Relaxed structures: F-43m ZnS(100) on Cmc21 Bi2GeO5(100)

2 cells of ZnS(100) on 1 of Bi2GeO5(100), with [001] along [001]; the film is strained by +2.1% and −0.3% in the plane and −1.1% along its normal. The learned potential PET-MAD placed the film on the substrate, for up to three pairs of terminations. DFT then relaxed up to 6 Å on each side of the interface, with the rest of the substrate held and the rest of the film rigid, and the same atoms of each slab alone.

The interface (12 Bi, 6 Ge, 30 O, 14 S and 14 Zn atoms), relaxed in r2SCAN+rVV10:
76
Lattice="5.356 0 0 0 5.4836 0 0 0 56" pbc="T T F"
O 4.488 0.635 6.971
O 1.809 4.865 6.969
Bi 2.648 1.027 7.863
Bi 5.326 4.469 7.858
O 3.412 5.013 9.348
O 0.733 0.476 9.35
O 3.947 2.351 10.182
O 1.27 3.139 10.18
Ge 0.226 1.696 10.469
Ge 2.904 3.795 10.467
O 0.362 1.156 12.116
O 3.04 4.335 12.114
Bi 2.695 1.226 13.114
Bi 0.017 4.258 13.114
O 4.139 0.052 14.384
O 1.461 2.69 14.414
O 4.139 2.794 14.414
O 1.461 5.431 14.384
Bi 0.017 1.516 15.684
Bi 2.695 3.968 15.684
O 3.13 1.806 16.797
O 0.452 3.678 16.797
O 1.132 0.492 18.317
Ge 2.844 1.027 18.317
Ge 0.166 4.457 18.317
O 3.81 4.992 18.317
O 3.13 1.806 19.837
O 0.452 3.678 19.837
Bi 0.017 1.516 20.95
Bi 2.695 3.968 20.95
O 4.139 0.052 22.249
O 1.461 2.69 22.22
O 4.139 2.794 22.22
O 1.461 5.431 22.249
Bi 2.695 1.226 23.519
Bi 0.017 4.258 23.519
O 3.014 4.382 24.456
O 0.408 1.047 24.636
Ge 2.848 3.826 26.089
Ge 0.179 1.775 26.191
O 3.845 2.343 26.303
O 1.17 3.269 26.345
O 3.3 4.968 27.283
O 0.569 0.869 27.626
Bi 2.483 1.009 28.707
Bi 5.152 4.094 29.042
O 1.628 4.874 29.641
O 4.033 5.159 30.528
S 0.968 2.331 30.59
Zn 2.478 4.082 31.412
Zn 4.98 0.886 31.776
S 3.68 2.477 32.862
S 1.122 5.139 32.999
Zn 5.076 3.747 34.239
Zn 2.409 1.113 34.269
S 1.059 2.435 35.604
S 3.757 5.178 35.563
Zn 5.086 1.064 36.908
Zn 2.408 3.806 36.908
S 3.747 2.435 38.237
S 1.069 5.176 38.237
Zn 2.408 1.064 39.565
Zn 5.086 3.806 39.565
S 1.069 2.435 40.894
S 3.747 5.176 40.894
Zn 5.086 1.064 42.222
Zn 2.408 3.806 42.222
S 1.069 5.176 43.533
S 3.746 2.434 43.563
Zn 2.387 1.044 44.876
Zn 5.099 3.827 44.874
S 1.066 2.438 46.206
S 3.747 5.179 46.224
Zn 4.76 1.395 47.46
Zn 2.731 3.487 47.457
S 3.738 2.435 49.061

The strained slab of F-43m ZnS(100) alone (14 S and 14 Zn atoms), relaxed in r2SCAN+rVV10:
28
Lattice="5.356 0 0 0 5.4836 0 0 0 32" pbc="T T F"
S 1.063 2.445 6.488
Zn 0.059 1.403 8.102
Zn 2.075 3.477 8.104
S 1.065 5.183 9.343
S 3.744 2.44 9.364
Zn 2.421 1.048 10.693
Zn 5.065 3.833 10.693
S 1.065 2.439 12.005
S 3.743 5.181 12.03
Zn 5.082 1.069 13.342
Zn 2.404 3.81 13.342
S 3.743 2.439 14.671
S 1.065 5.181 14.671
Zn 2.404 1.069 15.999
Zn 5.082 3.81 15.999
S 1.065 2.439 17.328
S 3.743 5.181 17.328
Zn 5.082 1.069 18.656
Zn 2.404 3.81 18.656
S 3.742 2.438 19.997
S 1.064 5.181 19.967
Zn 2.383 1.049 21.31
Zn 5.095 3.832 21.308
S 1.062 2.442 22.64
S 3.743 5.184 22.658
Zn 4.755 1.399 23.894
Zn 2.726 3.491 23.891
S 3.733 2.439 25.495

The interface (12 Bi, 6 Ge, 30 O, 14 S and 14 Zn atoms), relaxed in r2SCAN+rVV10:
76
Lattice="5.356 0 0 0 5.4836 0 0 0 56" pbc="T T F"
O 4.488 0.635 7.282
O 1.809 4.865 7.28
Bi 2.648 1.027 8.174
Bi 5.326 4.469 8.169
O 0.733 0.476 9.661
O 3.412 5.013 9.659
O 3.947 2.351 10.493
O 1.27 3.139 10.49
Ge 0.226 1.696 10.78
Ge 2.904 3.795 10.778
O 0.362 1.156 12.427
O 3.04 4.335 12.425
Bi 2.695 1.226 13.425
Bi 0.017 4.258 13.425
O 4.139 0.052 14.695
O 1.461 2.69 14.724
O 4.139 2.794 14.724
O 1.461 5.431 14.695
Bi 0.017 1.516 15.994
Bi 2.695 3.968 15.994
O 3.13 1.806 17.107
O 0.452 3.678 17.107
O 1.132 0.492 18.628
Ge 2.844 1.027 18.628
Ge 0.166 4.457 18.628
O 3.81 4.992 18.628
O 3.13 1.806 20.148
O 0.452 3.678 20.148
Bi 0.017 1.516 21.261
Bi 2.695 3.968 21.261
O 1.461 2.69 22.531
O 4.139 2.794 22.531
O 4.139 0.052 22.56
O 1.461 5.431 22.56
Bi 2.695 1.226 23.83
Bi 0.017 4.258 23.83
O 0.346 1.08 24.793
O 3.075 4.43 24.916
Ge 0.191 1.644 26.43
Ge 2.866 3.729 26.487
O 3.858 2.223 26.625
O 1.21 3.103 26.64
O 0.602 0.487 27.639
O 3.296 4.686 27.866
Bi 2.522 0.988 28.726
Bi 5.205 4.387 30.02
O 4.255 0.757 30.118
O 1.764 5.171 30.257
Zn 3.02 0.478 31.724
S 1.674 2.064 32.479
S 4.54 4.53 32.627
Zn 0.53 0.588 33.848
Zn 3.086 3.154 33.913
S 4.494 1.863 35.224
S 1.823 4.647 35.196
Zn 0.481 3.266 36.527
Zn 3.155 0.503 36.55
S 1.818 1.884 37.864
S 4.497 4.626 37.864
Zn 0.479 0.513 39.193
Zn 3.157 3.255 39.193
S 4.497 1.884 40.521
S 1.818 4.626 40.521
Zn 3.157 0.513 41.85
Zn 0.479 3.255 41.85
S 1.818 1.884 43.178
S 4.497 4.626 43.178
Zn 0.477 0.514 44.485
Zn 3.156 3.256 44.504
S 4.505 1.877 45.831
S 1.804 4.632 45.83
Zn 3.15 0.516 47.162
Zn 0.475 3.257 47.177
S 1.961 2.025 48.547
S 4.352 4.497 48.54
Zn 0.481 0.516 48.728

The strained slab of F-43m ZnS(100) alone (14 S and 14 Zn atoms), relaxed in r2SCAN+rVV10:
28
Lattice="5.356 0 0 0 5.4836 0 0 0 30.24" pbc="T T F"
Zn 3.157 0.502 6.911
S 1.676 2.008 7.098
S 4.641 4.48 7.096
Zn 0.482 0.499 8.476
Zn 3.163 3.24 8.461
S 4.488 1.863 9.814
S 1.835 4.621 9.812
Zn 3.161 0.499 11.149
Zn 0.484 3.242 11.128
S 1.821 1.869 12.465
S 4.499 4.611 12.465
Zn 0.482 0.499 13.793
Zn 3.16 3.24 13.793
S 4.499 1.869 15.122
S 1.821 4.611 15.122
Zn 3.16 0.499 16.45
Zn 0.482 3.24 16.45
S 1.821 1.869 17.779
S 4.499 4.611 17.779
Zn 0.48 0.499 19.086
Zn 3.158 3.242 19.105
S 4.507 1.863 20.431
S 1.806 4.617 20.43
Zn 3.152 0.502 21.762
Zn 0.477 3.242 21.777
S 1.963 2.011 23.147
S 4.355 4.483 23.14
Zn 0.484 0.501 23.329
